Relaxed surfaces of CaPd3Ti4O12 (Im-3)

Miller indices refer to the conventional cell with roughly a = 7.5 Å. A slab's termination, or an adsorbate's site, needn't be the most stable one. Unless it was free, the lattice is the bulk crystal's, which may come from another functional.

A (110) slab (2 Ca, 24 O, 6 Pd and 8 Ti atoms), relaxed in r2SCAN with the first 16 atoms held:
40
Lattice="6.4899 0 0 -2.1633 6.1187 0 0 0 25.0052" pbc="T T F"
O 2.664 2.706 10.969
Ti 1.082 1.53 11.108
Pd 4.327 1.53 11.108
Pd 0 4.589 11.108
Ti 3.245 4.589 11.108
O 5.99 0.354 11.247
O 2.05 0.194 12.196
O 4.827 4.122 12.196
O 0.5 2.351 12.809
O 2.277 4.863 12.809
O 4.44 1.449 13.145
Ca 0 0 13.758
Ti 3.245 0 13.758
Ti -1.082 3.059 13.758
Pd 2.163 3.059 13.758
O -0.114 4.669 14.37
O -0.092 1.951 7.555
O 2.456 5.555 7.555
O 0.02 4.575 8.001
Pd 6.327 0.115 8.388
Ca 2.075 3.122 8.516
Ti -0.979 3.082 8.604
Ti 1.094 6.014 8.604
O 4.009 1.754 8.928
O 1.535 0.827 9.345
O 4.058 4.396 9.345
O 0.119 2.889 10.099
O 1.643 5.044 10.099
O 2.032 1.279 14.694
O 3.798 3.776 14.694
O -0.459 2.014 15.344
O 2.274 5.88 15.344
Pd 4.407 1.473 16.393
Ti 1.27 1.609 16.367
Ti 3.233 4.385 16.367
O -1.903 5.934 16.7
O 1.595 3.461 16.87
Pd -0.31 4.808 16.997
O 2.637 0.713 17.217
O 4.533 3.395 17.217

A (100) slab (3 Ca, 36 O, 9 Pd and 12 Ti atoms), relaxed in r2SCAN with the first 24 atoms held:
60
Lattice="7.4939 0 0 0 7.4939 0 0 0 26.2608" pbc="T T F"
Ti 1.873 1.873 11.257
Ti 5.62 1.873 11.257
Ti 1.873 5.62 11.257
Ti 5.62 5.62 11.257
O 2.405 3.747 11.592
O 5.089 3.747 11.592
O 0 2.208 11.789
O 0 5.286 11.789
Ca 0 0 13.13
Pd 3.747 0 13.13
O 2.208 1.342 13.13
O 5.286 1.342 13.13
Pd 0 3.747 13.13
Pd 3.747 3.747 13.13
O 2.208 6.152 13.13
O 5.286 6.152 13.13
O 0 2.208 14.472
O 0 5.286 14.472
O 2.405 3.747 14.669
O 5.089 3.747 14.669
Ti 1.873 1.873 15.004
Ti 5.62 1.873 15.004
Ti 1.873 5.62 15.004
Ti 5.62 5.62 15.004
O 6.23 0.166 7.791
Ti 1.784 1.476 7.832
O 3.52 1.527 7.772
O 3.974 5.967 7.772
Ti 5.71 6.018 7.832
O 1.263 7.328 7.791
Pd 3.747 0 9.188
Pd 0 0 9.348
Pd 0 3.747 9.319
O 1.528 2.468 9.373
O 5.966 5.026 9.373
Ca 3.747 3.747 9.465
O 5.986 2.458 9.553
O 1.508 5.036 9.553
O 3.692 1.497 10.593
O 3.802 5.996 10.593
O 1.344 0.029 10.888
O 6.149 7.465 10.888
O 6.149 0.029 15.373
O 1.344 7.465 15.373
O 3.802 1.497 15.668
O 3.692 5.996 15.668
O 1.508 2.458 16.708
O 5.986 5.036 16.708
Ca 3.747 3.747 16.796
Pd 0 0 16.912
O 5.966 2.468 16.888
Pd 0 3.747 16.942
O 1.528 5.026 16.888
Pd 3.747 0 17.073
Ti 5.71 1.476 18.428
Ti 1.784 6.018 18.428
O 1.263 0.166 18.47
O 3.974 1.527 18.489
O 3.52 5.967 18.489
O 6.23 7.328 18.47

A (301) slab (5 Ca, 60 O, 15 Pd and 20 Ti atoms), relaxed in r2SCAN with the first 38 atoms held:
100
Lattice="7.4939 0 0 3.7469 11.8488 0 0 0 27.4791" pbc="T T F"
O 1.539 3.643 11.489
O 5.955 3.643 11.489
O 3.747 7.808 11.463
O 7.494 11.699 11.639
Ti 1.873 0 12.25
Ti 5.62 0 12.25
Pd 3.747 5.924 12.25
Pd 7.494 5.924 12.25
O 7.494 0.149 12.86
O 3.747 4.04 13.036
O 5.955 8.206 13.01
O 9.033 8.206 13.01
O 2.405 1.671 13.16
O 5.089 1.671 13.16
Ti 1.873 3.555 13.434
Ti 5.62 3.555 13.434
Ca 3.747 9.479 13.434
Pd 7.494 9.479 13.434
O 6.152 5.438 13.709
O 8.836 5.438 13.709
O 7.494 3.069 13.833
O 5.955 10.752 13.859
O 9.033 10.752 13.859
O 3.747 6.96 14.009
Pd 3.747 1.185 14.619
Pd 7.494 1.185 14.619
Ti 5.62 7.109 14.619
Ti 9.367 7.109 14.619
O 7.494 7.259 15.23
O 2.208 3.467 15.38
O 5.286 3.467 15.38
O 3.747 11.15 15.406
O 5.089 8.781 15.529
O 9.899 8.781 15.529
Pd 3.747 4.74 15.804
Ca 7.494 4.74 15.804
Ti 5.62 10.664 15.804
Ti 9.367 10.664 15.804
O 7.494 1.129 7.901
Pd 3.747 4.054 8.047
O 2.351 5.514 8.233
O 5.143 5.514 8.233
Pd 7.494 3.093 8.292
O 2.091 2.861 8.471
O 5.403 2.861 8.471
O 3.747 0.707 8.589
Pd 3.747 6.943 8.626
Ca 7.494 7.236 8.711
O 5.44 10.945 8.717
O 9.547 10.945 8.717
Ti 1.752 0.929 8.778
Ti 5.742 0.929 8.778
O 5.266 8.14 9.131
O 9.722 8.14 9.131
O 7.494 4.869 9.21
Pd 7.494 10.655 9.222
Pd 3.747 10.551 9.882
Ti 1.84 4.915 9.985
Ti 5.654 4.915 9.985
O 7.494 8.849 10.344
O 3.747 4.814 10.544
O 1.56 1.14 10.62
O 5.934 1.14 10.62
O 6.181 6.446 10.814
O 8.807 6.446 10.814
Ti 5.58 8.396 10.894
Ti 9.407 8.396 10.894
Pd 7.494 2.397 11.047
Ca 3.747 2.337 11.201
O 5.109 10.205 11.311
O 9.879 10.205 11.311
O 2.397 0.604 16.047
O 5.097 0.604 16.047
O 2.221 6.019 16.223
O 5.273 6.019 16.223
O 7.494 2.244 16.379
O 7.494 10.069 16.357
Pd 3.747 8.348 16.963
Ti 1.875 2.39 17.188
Ti 5.619 2.39 17.188
Pd 7.494 8.188 17.158
O 3.747 2.37 17.523
O 5.324 10.633 17.878
O 9.664 10.633 17.878
O 1.469 4.103 17.956
O 6.025 4.103 17.956
Ti 2.015 5.782 18.04
Ti 5.479 5.782 18.04
O 7.494 6.358 17.982
Ca 3.747 0.112 18.077
Pd 7.494 0.071 18.321
O 5.277 7.902 18.323
O 9.711 7.902 18.323
O 1.527 1.296 18.578
O 5.967 1.296 18.578
O 3.747 5.687 18.725
Ti 5.474 9.43 19.211
Ti 9.514 9.43 19.211
O 7.494 9.608 19.489
O 3.747 9.507 20.02

A (310) slab (5 Ca, 60 O, 15 Pd and 20 Ti atoms), relaxed in r2SCAN with the first 32 atoms held:
100
Lattice="7.4939 0 0 -3.7469 11.8488 0 0 0 27.0183" pbc="T T F"
O 2.405 0.275 11.551
O 5.089 0.275 11.551
O 0 5.138 11.55
O 3.747 8.904 12.1
Pd 0 2.37 12.25
Ca 3.747 2.37 12.25
Ti -1.873 8.294 12.25
Ti 1.873 8.294 12.25
O 0 7.684 12.399
O 2.405 4.465 12.948
O 5.089 4.465 12.948
O 3.747 11.45 12.949
O -1.539 9.903 13.346
O 1.539 9.903 13.346
Ti 1.873 0 13.434
Ti 5.62 0 13.434
Pd 0 5.924 13.434
Pd 3.747 5.924 13.434
O 1.539 1.945 13.522
O 5.955 1.945 13.522
O 3.747 0.399 13.92
O 2.405 7.384 13.921
O 5.089 7.384 13.921
O 0 4.165 14.47
Ti 1.873 3.555 14.619
Ti 5.62 3.555 14.619
Pd 0 9.479 14.619
Ca 3.747 9.479 14.619
O 3.747 2.944 14.769
O 0 6.711 15.318
O -2.405 11.574 15.318
O 2.405 11.574 15.318
Ca 0 0.021 7.767
O -1.635 10.897 7.816
O 1.635 10.897 7.816
Pd 3.747 0.223 7.852
O 1.429 1.874 8.23
O 6.064 1.874 8.23
O -2.276 7.611 8.354
O 2.276 7.611 8.354
O 0 8.82 8.433
Pd 0 3.311 8.623
Pd 3.747 4.511 8.794
Ca 0 6.614 8.769
Ti -1.778 9.306 8.824
Ti 1.778 9.306 8.824
O -1.474 4.705 9.145
O 1.474 4.705 9.145
O 3.747 9.847 9.156
Pd 3.747 7.161 9.635
O 3.747 1.733 9.796
O 0 0.533 10.038
Ti 1.858 1.431 9.969
Ti 5.636 1.431 9.969
O 3.747 4.372 10.74
O -1.397 9.347 10.686
O 1.397 9.347 10.686
O 1.543 2.854 11.045
O 5.951 2.854 11.045
Ti 1.849 4.907 11.027
Ti 5.645 4.907 11.027
O 2.235 6.746 11.004
O 5.259 6.746 11.004
Pd 0 10.745 11.04
Pd 3.747 10.664 11.047
Ti -1.932 7.191 15.747
Ti 1.932 7.191 15.747
Pd 0 1.102 15.798
Pd 3.747 1.188 15.84
O 2.223 5.079 15.829
O 5.271 5.079 15.829
O -1.535 9.014 15.886
O 1.535 9.014 15.886
O 3.747 7.464 16.19
O 1.325 2.598 16.252
O 6.169 2.598 16.252
O 0 11.229 16.799
Ca 0 4.728 16.89
Pd 3.747 4.735 17.163
O 3.747 10.203 17.218
Ti -1.817 10.699 17.22
Ti 1.817 10.699 17.22
O 3.747 2.152 17.714
O -1.396 6.836 17.716
O 1.396 6.836 17.716
Ti 1.75 2.176 17.996
Ti 5.743 2.176 17.996
O 1.65 0.419 18.225
O 5.844 0.419 18.225
Pd 0 8.222 18.226
O 2.213 4.343 18.528
O 5.281 4.343 18.528
Pd 3.747 8.761 18.542
O 0 2.695 18.563
O -1.596 9.437 18.554
O 1.596 9.437 18.554
Ti -1.872 5.965 19.214
Ti 1.872 5.965 19.214
O 3.747 6.677 19.58
O 0 5.798 19.779

A (321) slab (6 Ca, 72 O, 18 Pd and 24 Ti atoms), relaxed in r2SCAN with the first 50 atoms held:
120
Lattice="6.4899 0 0 -2.1633 16.1886 0 0 0 27.8811" pbc="T T F"
O 2.277 10.419 11.643
Ti 1.082 4.047 11.695
Pd 4.327 4.047 11.695
Pd 0 12.141 11.695
Ti 3.245 12.141 11.695
O 4.213 13.863 11.747
O 4.827 6.852 11.875
O 5.99 2.982 12.212
O 2.277 7.754 12.211
O 0.114 15.36 12.233
O 1.663 13.122 12.36
Pd 2.163 1.156 12.697
Ti 5.408 1.156 12.697
Ti 1.082 9.251 12.697
Ca 4.327 9.251 12.697
O 0.5 5.38 13.034
O 2.05 3.141 13.161
O -0.114 10.747 13.182
O 2.664 15.52 13.182
O 3.826 11.649 13.518
O 4.44 4.638 13.646
Pd 2.163 6.36 13.698
Ti 5.408 6.36 13.698
Ti 1.082 14.454 13.698
Pd 4.327 14.454 13.698
O -0.114 8.082 13.75
O 0.5 1.071 13.878
O 4.44 1.972 14.214
O 2.277 9.578 14.236
O -0.5 13.389 14.215
O 3.826 7.34 14.363
Ca 0 3.469 14.7
Ti 3.245 3.469 14.7
Ti -1.082 11.563 14.7
Pd 2.163 11.563 14.7
O 0.5 15.787 15.036
O 2.05 4.966 15.185
O 4.827 9.738 15.184
O 2.05 13.548 15.163
O -0.5 5.867 15.521
O 4.44 15.045 15.649
Ti 1.082 0.578 15.701
Pd 4.327 0.578 15.701
Pd 0 8.672 15.701
Ti 3.245 8.672 15.701
O 2.05 2.3 15.753
O 0.5 11.478 15.881
O 4.44 3.797 16.238
O 1.663 7.607 16.217
O 4.44 12.379 16.217
O -0.273 12.845 7.744
O -0.198 3.641 8.126
O 4.249 10.7 8.406
Pd 4.348 12.709 8.635
O 4.606 1.076 8.937
Ca 1.97 4.725 8.863
O 4.004 5.988 8.982
O 0.549 10.44 9.002
Ti 0.769 12.351 9.022
Ti 5.248 4.604 9.208
O 4.309 14.624 9.172
Pd -0.174 1.927 9.475
Pd 2.279 9.533 9.53
O 1.669 7.249 9.625
O 0.148 16.166 9.649
Ti -1.195 10.012 9.675
O 2.606 12.629 9.68
O 3.957 3.452 9.762
Ti 3.171 1.561 9.866
O 3.963 8.67 10.087
O 1.527 2.817 10.151
O 0.173 5.141 10.309
O 0.119 13.54 10.293
Ti -1.185 15.155 10.534
Ti 3.255 6.932 10.57
Ca 2.19 14.993 10.582
Pd -0.023 7.103 10.702
O 6.285 0.464 11.018
O 4.822 11.189 11.061
O 2.656 5.117 11.196
O -0.132 9.009 11.195
O 3.818 1.239 11.574
O 6.007 1.483 16.357
Ca -0.036 13.957 16.573
Pd 4.365 5.731 16.659
Ti 3.194 13.708 16.703
Ti 0.977 5.749 16.769
O 4.223 7.733 17.073
O 0.487 3.966 17.208
O 2.745 10.019 17.18
O 2.073 15.323 17.155
Ti 1.083 10.986 17.528
O 1.735 0.026 17.568
Pd 2.128 2.91 17.75
O 2.049 12.665 17.727
O 2.709 5.714 17.762
O 0.288 9.302 17.809
Pd 4.418 10.957 17.865
Ti 5.462 2.853 18.016
O 4.548 14.137 18.159
O 3.755 1.821 18.309
O 0.278 6.697 18.279
Ti 3.438 0.011 18.556
Ti 5.275 7.995 18.601
O -0.362 11.872 18.621
Ca 2.274 7.938 18.692
Pd -2.08 16.071 18.738
O -0.107 1.796 19.042
O 4.385 9.495 19.179
O 5.077 4.221 19.281
Ti 3.306 5.105 19.434
O 2.137 3.678 19.607
O 4.371 6.878 19.643
Ti -1.008 13.426 19.555
O 0.502 14.596 19.625
Pd 0.432 5.119 19.825
O 2.72 15.843 19.793
O 2.021 6.123 20.328
Pd 2.361 13.966 20.268
O 4.214 13.381 20.759
